Relaxed structures: Pnma Ni2Ge(001) on Fm-3m MgO(100)

4 cells of Ni2Ge(001) on 9 of MgO(100), with [110] along [01-3]; the film is strained by +4.9% and −1.9% in the plane and −1.0% along its normal. The learned potential PET-MAD placed the film on the substrate, for up to three pairs of terminations. DFT then relaxed up to 6 Å on each side of the interface, with the rest of the substrate held and the rest of the film rigid, and the same atoms of each slab alone.

The interface (32 Ge, 81 Mg, 64 Ni and 81 O atoms), relaxed in r2SCAN+rVV10:
258
Lattice="2.9591 5.9181 0 -11.8363 2.9591 0 0 0 46.08" pbc="T T F"
O -4.441 1.479 7.032
O -1.482 1.479 7.032
Mg -8.88 2.959 7.048
Mg -5.921 2.959 7.048
Mg -2.962 2.959 7.048
Mg -0.003 2.959 7.048
O -10.359 4.438 7.032
O -7.4 4.438 7.032
O -4.441 4.438 7.032
O -1.482 4.438 7.032
O 1.477 4.438 7.032
Mg -8.88 5.918 7.048
Mg -5.921 5.918 7.048
Mg -2.962 5.918 7.048
Mg -0.003 5.918 7.048
Mg 2.956 5.918 7.048
O -7.4 7.397 7.032
O -4.441 7.397 7.032
Mg -4.441 1.479 9.136
Mg -1.482 1.479 9.136
Mg -10.359 4.439 9.136
Mg -7.4 4.439 9.136
Mg -4.441 4.439 9.136
Mg -1.482 4.439 9.136
Mg 1.477 4.439 9.136
Mg -7.4 7.397 9.136
Mg -4.441 7.397 9.136
O -8.88 2.958 9.155
O -5.921 2.958 9.155
O -2.962 2.958 9.155
O -0.003 2.958 9.155
O -8.88 5.918 9.155
O -5.921 5.918 9.155
O -2.962 5.918 9.155
O -0.003 5.918 9.155
O 2.956 5.918 9.155
O -4.44 1.479 11.248
O -1.481 1.479 11.248
Mg -8.879 2.959 11.231
Mg -5.92 2.959 11.231
Mg -2.961 2.959 11.231
Mg -0.002 2.959 11.231
O -10.359 4.438 11.248
O -7.4 4.438 11.248
O -4.44 4.438 11.248
O -1.481 4.438 11.248
O 1.478 4.438 11.248
Mg -8.879 5.918 11.231
Mg -5.92 5.918 11.231
Mg -2.961 5.918 11.231
Mg -0.002 5.918 11.231
Mg 2.957 5.918 11.231
O -7.4 7.397 11.248
O -4.44 7.397 11.248
O 0 0 13.331
Mg -4.439 1.48 13.331
Mg -1.48 1.479 13.331
O -8.877 2.959 13.331
O -5.918 2.959 13.331
O -2.959 2.959 13.331
O 0 2.959 13.331
Mg -10.357 4.439 13.331
Mg -7.398 4.439 13.331
Mg -4.439 4.439 13.331
Mg -1.479 4.439 13.331
Mg 1.48 4.439 13.331
O -8.877 5.918 13.331
O -5.918 5.918 13.331
O -2.959 5.918 13.331
O 0 5.918 13.331
Mg -7.398 7.398 13.331
Mg -4.439 7.398 13.331
Mg 0 0 15.423
O -4.439 1.48 15.423
O -1.48 1.479 15.423
Mg -8.877 2.959 15.423
Mg -5.918 2.959 15.423
Mg -2.959 2.959 15.423
Mg 0 2.959 15.423
O -10.357 4.439 15.423
O -7.398 4.439 15.423
O -4.439 4.439 15.423
O -1.479 4.439 15.423
O 1.48 4.439 15.423
Mg -8.877 5.918 15.423
Mg -5.918 5.918 15.423
Mg -2.959 5.918 15.423
Mg 0 5.918 15.423
O -7.398 7.398 15.423
O -4.439 7.398 15.423
O 0 0 17.515
Mg -4.439 1.48 17.515
Mg -1.48 1.479 17.515
O -8.877 2.959 17.515
O -5.918 2.959 17.515
O -2.959 2.959 17.515
O 0 2.959 17.515
Mg -10.357 4.439 17.515
Mg -7.398 4.439 17.515
Mg -4.439 4.439 17.515
Mg -1.479 4.439 17.515
Mg 1.48 4.439 17.515
O -8.877 5.918 17.515
O -5.918 5.918 17.515
O -2.959 5.918 17.515
O 0 5.918 17.515
Mg -7.398 7.398 17.515
Mg -4.439 7.398 17.515
O -4.449 1.493 19.616
O -1.481 1.479 19.595
Mg -8.873 2.949 19.624
Mg -5.919 2.962 19.628
Mg -2.963 2.968 19.612
Mg 0.003 2.954 19.6
O -10.344 4.424 19.607
O -7.39 4.428 19.633
O -4.446 4.45 19.63
O -1.488 4.448 19.602
O 1.485 4.431 19.598
Mg -8.87 5.906 19.617
Mg -5.918 5.915 19.629
Mg -2.963 5.929 19.622
Mg -0.003 5.924 19.604
O -7.386 7.383 19.621
O -4.439 7.399 19.636
Mg -8.872 8.867 19.606
Mg -4.425 1.499 21.724
Mg -1.479 1.473 21.674
O 0.003 2.948 21.651
O -2.971 2.984 21.699
Mg -10.363 4.41 21.699
Mg 1.476 4.431 21.677
Mg -4.433 4.45 21.739
Mg -1.466 4.453 21.682
O -8.856 5.887 21.715
O -2.966 5.949 21.745
O -0.009 5.936 21.672
Mg -7.403 7.383 21.73
O -8.865 8.847 21.681
O -8.871 2.93 21.763
O -5.915 2.972 21.781
Mg -7.403 4.417 21.752
O -5.922 5.911 21.786
Mg -4.436 7.406 21.758
O -1.475 1.477 23.701
Mg -0.003 2.948 23.741
O 1.471 4.417 23.702
O -1.451 4.458 23.716
Mg -2.849 3 23.797
O -10.388 4.401 23.751
Mg -8.974 5.887 23.802
Mg 0.045 5.88 23.809
Mg 2.896 5.914 23.803
O -4.391 1.529 23.86
Mg -5.886 2.984 23.933
O -7.411 4.416 23.944
O -4.41 4.469 23.906
Mg -5.932 5.902 23.893
Mg -2.886 5.901 23.854
O -7.441 7.354 23.914
O -4.433 7.404 23.889
Mg -8.945 2.97 23.951
Ni -3.982 1.835 25.822
Ni -7.852 7.101 25.903
Ni -4.341 7.381 25.856
Ni -7.458 4.294 26.132
Ni -4.286 4.493 26.062
Ni 0.164 3.189 26.391
Ni -11.261 3.619 26.438
Ge -1.722 1.322 26.556
Ni -0.365 5.516 26.625
Ge -9.582 5.24 26.772
Ge -2.565 6.186 26.838
Ge -5.965 6.025 26.875
Ni 1.903 4.707 27.115
Ni -9.187 2.554 27.195
Ni -5.68 2.792 27.23
Ni -2.08 3.638 27.186
Ni -3.618 1.638 28.155
Ni -7.96 6.14 28.153
Ni -4.314 7.022 28.243
Ni -0.193 2.01 28.32
Ge -7.515 3.492 28.431
Ge -3.981 3.946 28.419
Ge -8.266 8.466 28.501
Ge -0.157 4.378 28.552
Ni -9.657 4.285 29.159
Ni -5.883 5.065 29.181
Ni -2.255 5.629 29.161
Ni 1.287 6.24 29.233
Ni -5.569 2.39 29.816
Ni -1.963 3.049 29.809
Ni 1.861 3.841 29.819
Ni -6.346 7.592 29.792
Ge -3.522 1.315 30.45
Ge 0.196 2.169 30.536
Ge -7.931 5.827 30.467
Ge -4.239 6.598 30.484
Ni -7.659 3.472 30.787
Ni -3.961 4.25 30.78
Ni -0.276 4.888 30.818
Ni -8.405 8.689 30.82
Ni -1.545 1.176 31.702
Ni -9.683 4.875 31.702
Ni -5.984 5.614 31.702
Ni -2.285 6.354 31.702
Ge -9.404 2.54 32.061
Ge -5.706 3.28 32.061
Ge -2.007 4.02 32.061
Ge 1.692 4.76 32.061
Ni -3.626 2.317 32.721
Ni 0.073 3.057 32.721
Ni -8.064 6.756 32.721
Ni -4.365 7.496 32.721
Ni -11.393 3.428 33.356
Ni -7.694 4.167 33.356
Ni -3.995 4.907 33.356
Ni -0.296 5.647 33.356
Ge -1.637 1.431 34.015
Ge -9.774 5.13 34.015
Ge -6.075 5.87 34.015
Ge -2.376 6.61 34.015
Ni -5.613 3.014 34.357
Ni -1.914 3.754 34.357
Ni 1.785 4.493 34.357
Ni -6.353 8.192 34.357
Ni -3.596 1.64 35.271
Ni 0.103 2.38 35.271
Ni -8.035 6.079 35.271
Ni -4.336 6.818 35.271
Ge -7.576 3.245 35.619
Ge -3.878 3.985 35.619
Ge -0.179 4.725 35.619
Ge -8.316 8.424 35.619
Ni -1.512 0.5 36.252
Ni -9.65 4.199 36.252
Ni -5.951 4.939 36.252
Ni -2.252 5.679 36.252
Ni -5.582 2.381 36.827
Ni -1.883 3.121 36.827
Ni 1.816 3.861 36.827
Ni -6.322 7.56 36.827
Ge -3.517 1.544 37.634
Ge 0.182 2.284 37.634
Ge -7.955 5.983 37.634
Ge -4.256 6.723 37.634
Ni -11.302 2.872 37.948
Ni -7.603 3.611 37.948
Ni -3.905 4.351 37.948
Ni -0.206 5.091 37.948
Ni -1.535 1.185 38.673
Ni -9.672 4.883 38.673
Ni -5.974 5.623 38.673
Ni -2.275 6.363 38.673
Ge -9.304 2.459 39.118
Ge -5.605 3.199 39.118
Ge -1.906 3.939 39.118
Ge 1.793 4.679 39.118

The strained slab of Pnma Ni2Ge(001) alone (32 Ge and 64 Ni atoms), relaxed in r2SCAN+rVV10:
96
Lattice="2.9591 5.9181 0 -11.8363 2.9591 0 0 0 26.88" pbc="T T F"
Ni -3.616 2.472 6.875
Ni -8.055 6.91 6.876
Ni 0.03 3.24 6.974
Ni -4.408 7.679 6.974
Ni -11.201 3.497 7.299
Ni -3.803 4.977 7.299
Ge -1.608 1.315 7.387
Ni -7.849 4.159 7.367
Ni -0.451 5.638 7.368
Ge -6.046 5.754 7.386
Ge -9.779 5.367 7.623
Ge -2.381 6.847 7.623
Ni -5.624 3.304 7.995
Ni 1.774 4.783 7.995
Ni -1.948 3.619 8.212
Ni -6.387 8.058 8.211
Ni -3.543 1.666 9.088
Ni -0.009 2.168 9.103
Ni -7.982 6.104 9.088
Ni -4.447 6.607 9.103
Ge -7.548 3.08 9.37
Ge -3.889 4.006 9.404
Ge -0.151 4.559 9.37
Ge -8.328 8.444 9.404
Ni -9.601 4.212 10.01
Ni -2.203 5.692 10.01
Ni -1.572 0.424 10.106
Ni -6.01 4.863 10.106
Ni -5.573 2.33 10.643
Ni 1.824 3.81 10.643
Ni -1.896 3.041 10.7
Ni -6.335 7.48 10.7
Ge -3.508 1.307 11.351
Ge 0.213 2.082 11.367
Ge -7.947 5.745 11.351
Ge -4.225 6.52 11.367
Ni -7.648 3.401 11.694
Ni -3.952 4.174 11.717
Ni -0.251 4.881 11.694
Ni -8.391 8.613 11.717
Ni -1.534 1.098 12.582
Ni -9.671 4.797 12.582
Ni -5.972 5.537 12.582
Ni -2.273 6.277 12.582
Ge -9.393 2.463 12.941
Ge -5.694 3.203 12.941
Ge -1.995 3.943 12.941
Ge 1.704 4.682 12.941
Ni -3.614 2.24 13.6
Ni 0.085 2.98 13.6
Ni -8.052 6.679 13.6
Ni -4.354 7.418 13.6
Ni -11.381 3.35 14.236
Ni -7.682 4.09 14.236
Ni -3.983 4.83 14.236
Ni -0.284 5.569 14.236
Ge -1.625 1.354 14.895
Ge -9.762 5.053 14.895
Ge -6.063 5.793 14.895
Ge -2.365 6.532 14.895
Ni -5.601 2.937 15.237
Ni -1.902 3.676 15.237
Ni 1.797 4.416 15.237
Ni -6.341 8.115 15.237
Ni -3.584 1.563 16.15
Ni 0.115 2.302 16.15
Ni -8.023 6.001 16.15
Ni -4.324 6.741 16.15
Ge -7.565 3.168 16.499
Ge -3.866 3.908 16.499
Ge -0.167 4.648 16.499
Ge -8.304 8.346 16.499
Ni -1.5 0.423 17.132
Ni -9.638 4.122 17.132
Ni -5.939 4.862 17.132
Ni -2.24 5.601 17.132
Ni -5.57 2.304 17.707
Ni -1.871 3.044 17.707
Ni 1.828 3.784 17.707
Ni -6.31 7.482 17.707
Ge -3.505 1.467 18.513
Ge 0.194 2.207 18.513
Ge -7.943 5.905 18.513
Ge -4.245 6.645 18.513
Ni -7.592 3.534 18.828
Ni -3.893 4.274 18.828
Ni -0.194 5.014 18.828
Ni -8.331 8.713 18.828
Ni -1.523 1.107 19.553
Ni -9.661 4.806 19.553
Ni -5.962 5.546 19.553
Ni -2.263 6.286 19.553
Ge -9.292 2.382 19.998
Ge -5.593 3.122 19.998
Ge -1.894 3.862 19.998
Ge 1.804 4.601 19.998

The interface (32 Ge, 81 Mg, 64 Ni and 81 O atoms), relaxed in r2SCAN+rVV10:
258
Lattice="2.9591 5.9181 0 -11.8363 2.9591 0 0 0 46.08" pbc="T T F"
O -4.441 1.479 6.948
O -1.482 1.479 6.948
O -10.359 4.438 6.948
O -7.4 4.438 6.948
O -4.441 4.438 6.948
O -1.482 4.438 6.948
O 1.477 4.438 6.948
O -7.4 7.397 6.948
O -4.441 7.397 6.948
Mg -8.88 2.959 6.964
Mg -5.921 2.959 6.964
Mg -2.962 2.959 6.964
Mg -0.003 2.959 6.964
Mg -8.88 5.918 6.964
Mg -5.921 5.918 6.964
Mg -2.962 5.918 6.964
Mg -0.003 5.918 6.964
Mg 2.956 5.918 6.964
Mg -4.441 1.479 9.052
Mg -1.482 1.479 9.052
O -8.88 2.958 9.071
O -5.921 2.958 9.071
O -2.962 2.958 9.071
O -0.003 2.958 9.071
Mg -10.359 4.439 9.052
Mg -7.4 4.439 9.052
Mg -4.441 4.439 9.052
Mg -1.482 4.439 9.052
Mg 1.477 4.439 9.052
O -8.88 5.918 9.071
O -5.921 5.918 9.071
O -2.962 5.918 9.071
O -0.003 5.918 9.071
O 2.956 5.918 9.071
Mg -7.4 7.397 9.052
Mg -4.441 7.397 9.052
Mg -8.879 2.959 11.147
Mg -5.92 2.959 11.147
Mg -2.961 2.959 11.147
Mg -0.002 2.959 11.147
Mg -8.879 5.918 11.147
Mg -5.92 5.918 11.147
Mg -2.961 5.918 11.147
Mg -0.002 5.918 11.147
Mg 2.957 5.918 11.147
O -4.44 1.479 11.164
O -1.481 1.479 11.164
O -10.359 4.438 11.164
O -7.4 4.438 11.164
O -4.44 4.438 11.164
O -1.481 4.438 11.164
O 1.478 4.438 11.164
O -7.4 7.397 11.164
O -4.44 7.397 11.164
O 0 0 13.247
Mg -4.439 1.48 13.247
Mg -1.48 1.479 13.247
O -8.877 2.959 13.247
O -5.918 2.959 13.247
O -2.959 2.959 13.247
O 0 2.959 13.247
Mg -10.357 4.439 13.247
Mg -7.398 4.439 13.247
Mg -4.439 4.439 13.247
Mg -1.479 4.439 13.247
Mg 1.48 4.439 13.247
O -8.877 5.918 13.247
O -5.918 5.918 13.247
O -2.959 5.918 13.247
O 0 5.918 13.247
Mg -7.398 7.398 13.247
Mg -4.439 7.398 13.247
Mg 0 0 15.339
O -4.439 1.48 15.339
O -1.48 1.479 15.339
Mg -8.877 2.959 15.339
Mg -5.918 2.959 15.339
Mg -2.959 2.959 15.339
Mg 0 2.959 15.339
O -10.357 4.439 15.339
O -7.398 4.439 15.339
O -4.439 4.439 15.339
O -1.479 4.439 15.339
O 1.48 4.439 15.339
Mg -8.877 5.918 15.339
Mg -5.918 5.918 15.339
Mg -2.959 5.918 15.339
Mg 0 5.918 15.339
O -7.398 7.398 15.339
O -4.439 7.398 15.339
O 0 0 17.432
Mg -4.439 1.48 17.432
Mg -1.48 1.479 17.432
O -8.877 2.959 17.432
O -5.918 2.959 17.432
O -2.959 2.959 17.432
O 0 2.959 17.432
Mg -10.357 4.439 17.432
Mg -7.398 4.439 17.432
Mg -4.439 4.439 17.432
Mg -1.479 4.439 17.432
Mg 1.48 4.439 17.432
O -8.877 5.918 17.432
O -5.918 5.918 17.432
O -2.959 5.918 17.432
O 0 5.918 17.432
Mg -7.398 7.398 17.432
Mg -4.439 7.398 17.432
O -4.448 1.487 19.524
O -1.479 1.476 19.517
Mg -8.877 2.953 19.539
Mg -5.923 2.962 19.536
Mg -2.963 2.961 19.525
Mg 0.004 2.953 19.522
O -10.346 4.427 19.532
O -7.394 4.433 19.548
O -4.448 4.446 19.541
O -1.489 4.443 19.52
O 1.484 4.434 19.52
Mg -8.873 5.911 19.535
Mg -5.921 5.92 19.541
Mg -2.965 5.925 19.531
Mg -0.001 5.919 19.521
O -7.391 7.39 19.536
O -4.442 7.4 19.54
Mg -8.872 8.87 19.529
Mg -4.438 1.494 21.615
Mg -1.478 1.477 21.605
O 0.002 2.949 21.583
O -2.977 2.959 21.609
Mg -10.356 4.419 21.637
Mg -4.443 4.441 21.64
Mg -1.479 4.438 21.599
Mg 1.483 4.423 21.608
O -8.861 5.907 21.638
O -0.012 5.93 21.594
O -2.966 5.953 21.644
Mg -7.398 7.388 21.648
O -8.864 8.851 21.623
O -8.875 2.929 21.686
O -5.927 2.95 21.673
Mg -7.406 4.431 21.664
O -5.917 5.934 21.681
Mg -4.441 7.407 21.652
O -1.492 1.479 23.649
O -1.473 4.446 23.633
Mg -2.893 2.983 23.731
Mg -0.031 2.95 23.679
O -10.379 4.425 23.703
O -4.427 4.444 23.697
O 1.472 4.417 23.659
Mg -2.931 5.869 23.733
Mg 0.04 5.891 23.668
Mg 2.901 5.925 23.747
O -4.417 1.5 23.806
Mg -5.902 3.01 23.824
O -7.412 4.435 23.757
Mg -8.947 5.906 23.763
Mg -5.906 5.896 23.805
Mg -8.908 2.977 23.873
O -7.409 7.362 23.886
O -4.42 7.4 23.923
Ni -4.381 1.48 25.742
Ni -7.51 7.134 25.953
Ni -4.049 7.344 25.974
Ni 0.461 3.176 26.419
Ge -7.485 4.715 26.352
Ge -3.817 5.041 26.432
Ge -0.131 5.545 26.401
Ge -11.083 3.715 26.479
Ni -5.569 3.42 26.998
Ni -8.918 2.898 27.081
Ni 2.045 4.978 27.175
Ni -1.777 4.049 27.263
Ni -1.253 1.55 27.601
Ni -5.719 5.995 27.589
Ni -9.503 5.293 27.717
Ge -3.519 2.33 27.845
Ni -2.259 6.515 27.777
Ge -7.838 6.945 28.249
Ge -7.117 1.89 28.288
Ge 0.18 3.329 28.625
Ni -7.375 4.226 28.71
Ni -3.776 4.602 28.713
Ni -0.018 5.73 28.703
Ni -11.09 3.328 28.788
Ni -5.297 2.737 29.526
Ni -1.955 3.078 29.576
Ni 2.046 4.289 29.59
Ni -6.117 7.829 29.561
Ge -1.25 0.691 29.915
Ge -9.338 4.269 29.928
Ge -5.643 5.097 29.93
Ge -1.997 5.527 29.933
Ni -3.978 6.759 30.505
Ni -7.766 6.008 30.573
Ni -3.446 1.409 30.672
Ni 0.392 2.258 30.671
Ni -7.385 3.379 31.225
Ni 0.011 4.846 31.223
Ni -3.7 4.098 31.253
Ni -8.126 8.563 31.254
Ge -5.312 2.414 31.882
Ge -1.613 3.154 31.882
Ge -9.751 6.852 31.882
Ge -6.052 7.592 31.882
Ni -1.335 0.819 32.24
Ni -9.472 4.517 32.24
Ni -5.774 5.257 32.24
Ni -2.075 5.997 32.24
Ni -3.354 2.201 33.116
Ni 0.345 2.941 33.116
Ni -7.793 6.639 33.116
Ni -4.094 7.379 33.116
Ge -11.213 3.565 33.475
Ge -7.514 4.305 33.475
Ge -3.816 5.045 33.475
Ge -0.117 5.785 33.475
Ni -9.133 2.603 34.135
Ni -5.434 3.342 34.135
Ni -1.736 4.082 34.135
Ni 1.963 4.822 34.135
Ni -1.371 1.508 34.721
Ni -9.508 5.207 34.721
Ni -5.809 5.947 34.721
Ni -2.111 6.686 34.721
Ge -3.449 2.437 35.463
Ge 0.25 3.176 35.463
Ge -7.888 6.875 35.463
Ge -4.189 7.615 35.463
Ni -11.129 3.298 35.763
Ni -7.43 4.037 35.763
Ni -3.731 4.777 35.763
Ni -0.032 5.517 35.763
Ni -5.413 2.667 36.677
Ni -1.714 3.406 36.677
Ni 1.985 4.146 36.677
Ni -6.153 7.845 36.677
Ge -1.271 0.616 36.956
Ge -9.409 4.315 36.956
Ge -5.71 5.054 36.956
Ge -2.011 5.794 36.956
Ni -3.359 1.578 37.835
Ni 0.34 2.318 37.835
Ni -7.798 6.017 37.835
Ni -4.099 6.756 37.835
Ni -7.407 3.388 38.212
Ni -3.708 4.127 38.212
Ni -0.009 4.867 38.212
Ni -8.147 8.566 38.212
Ge -5.348 2.492 39.055
Ge -1.649 3.232 39.055
Ge -9.786 6.931 39.055
Ge -6.087 7.67 39.055
Ni -1.341 0.807 39.162
Ni -9.479 4.506 39.162
Ni -5.78 5.246 39.162
Ni -2.081 5.986 39.162

The strained slab of Pnma Ni2Ge(001) alone (32 Ge and 64 Ni atoms), relaxed in r2SCAN+rVV10:
96
Lattice="2.9591 5.9181 0 -11.8363 2.9591 0 0 0 26.88" pbc="T T F"
Ni -3.342 2.08 6.966
Ni 0.386 2.966 6.96
Ni -7.78 6.523 6.966
Ni -4.052 7.406 6.96
Ge -11.164 3.482 7.065
Ge -7.463 4.121 7.059
Ge -3.767 4.964 7.065
Ge -0.066 5.597 7.059
Ni -9.136 2.493 7.889
Ni -5.373 3.254 7.896
Ni -1.74 3.971 7.889
Ni 2.024 4.733 7.897
Ni -1.333 1.335 8.273
Ni -9.447 5.047 8.265
Ni -5.773 5.774 8.274
Ni -2.05 6.526 8.264
Ge -3.381 2.404 9.159
Ge 0.263 3.03 9.163
Ge -7.82 6.843 9.16
Ge -4.176 7.468 9.163
Ni -7.41 3.954 9.447
Ni -0.012 5.434 9.447
Ni -11.104 3.316 9.462
Ni -3.707 4.795 9.462
Ni -5.389 2.566 10.331
Ni 2.008 4.046 10.331
Ni -1.682 3.468 10.361
Ni -6.12 7.907 10.361
Ge -1.238 0.479 10.662
Ge -9.364 4.316 10.657
Ge -5.677 4.917 10.662
Ge -1.966 5.795 10.657
Ni -3.28 1.491 11.353
Ni 0.348 2.19 11.384
Ni -7.719 5.93 11.353
Ni -4.091 6.628 11.384
Ni -7.383 3.342 11.998
Ni -3.697 4.073 12
Ni 0.014 4.822 11.998
Ni -8.135 8.512 12
Ge -5.31 2.372 12.643
Ge -1.611 3.111 12.643
Ge -9.749 6.81 12.643
Ge -6.05 7.55 12.643
Ni -1.333 0.777 13.001
Ni -9.471 4.475 13.001
Ni -5.772 5.215 13.001
Ni -2.073 5.955 13.001
Ni -3.352 2.159 13.877
Ni 0.346 2.898 13.877
Ni -7.791 6.597 13.877
Ni -4.092 7.337 13.877
Ge -11.211 3.523 14.236
Ge -7.513 4.263 14.236
Ge -3.814 5.003 14.236
Ge -0.115 5.743 14.236
Ni -9.132 2.561 14.896
Ni -5.433 3.3 14.896
Ni -1.734 4.04 14.896
Ni 1.965 4.78 14.896
Ni -1.369 1.466 15.482
Ni -9.506 5.165 15.482
Ni -5.808 5.905 15.482
Ni -2.109 6.644 15.482
Ge -3.448 2.395 16.224
Ge 0.251 3.134 16.224
Ge -7.886 6.833 16.224
Ge -4.187 7.573 16.224
Ni -11.127 3.256 16.524
Ni -7.428 3.995 16.524
Ni -3.729 4.735 16.524
Ni -0.031 5.475 16.524
Ni -5.411 2.625 17.438
Ni -1.712 3.364 17.438
Ni 1.986 4.104 17.438
Ni -6.151 7.803 17.438
Ge -1.269 0.574 17.718
Ge -9.407 4.273 17.718
Ge -5.708 5.012 17.718
Ge -2.009 5.752 17.718
Ni -3.357 1.536 18.596
Ni 0.341 2.276 18.596
Ni -7.796 5.975 18.596
Ni -4.097 6.715 18.596
Ni -7.405 3.345 18.974
Ni -3.706 4.085 18.974
Ni -0.007 4.825 18.974
Ni -8.145 8.524 18.974
Ge -5.346 2.45 19.816
Ge -1.647 3.19 19.816
Ge -9.784 6.888 19.816
Ge -6.086 7.628 19.816
Ni -1.339 0.765 19.923
Ni -9.477 4.464 19.923
Ni -5.778 5.204 19.923
Ni -2.079 5.944 19.923
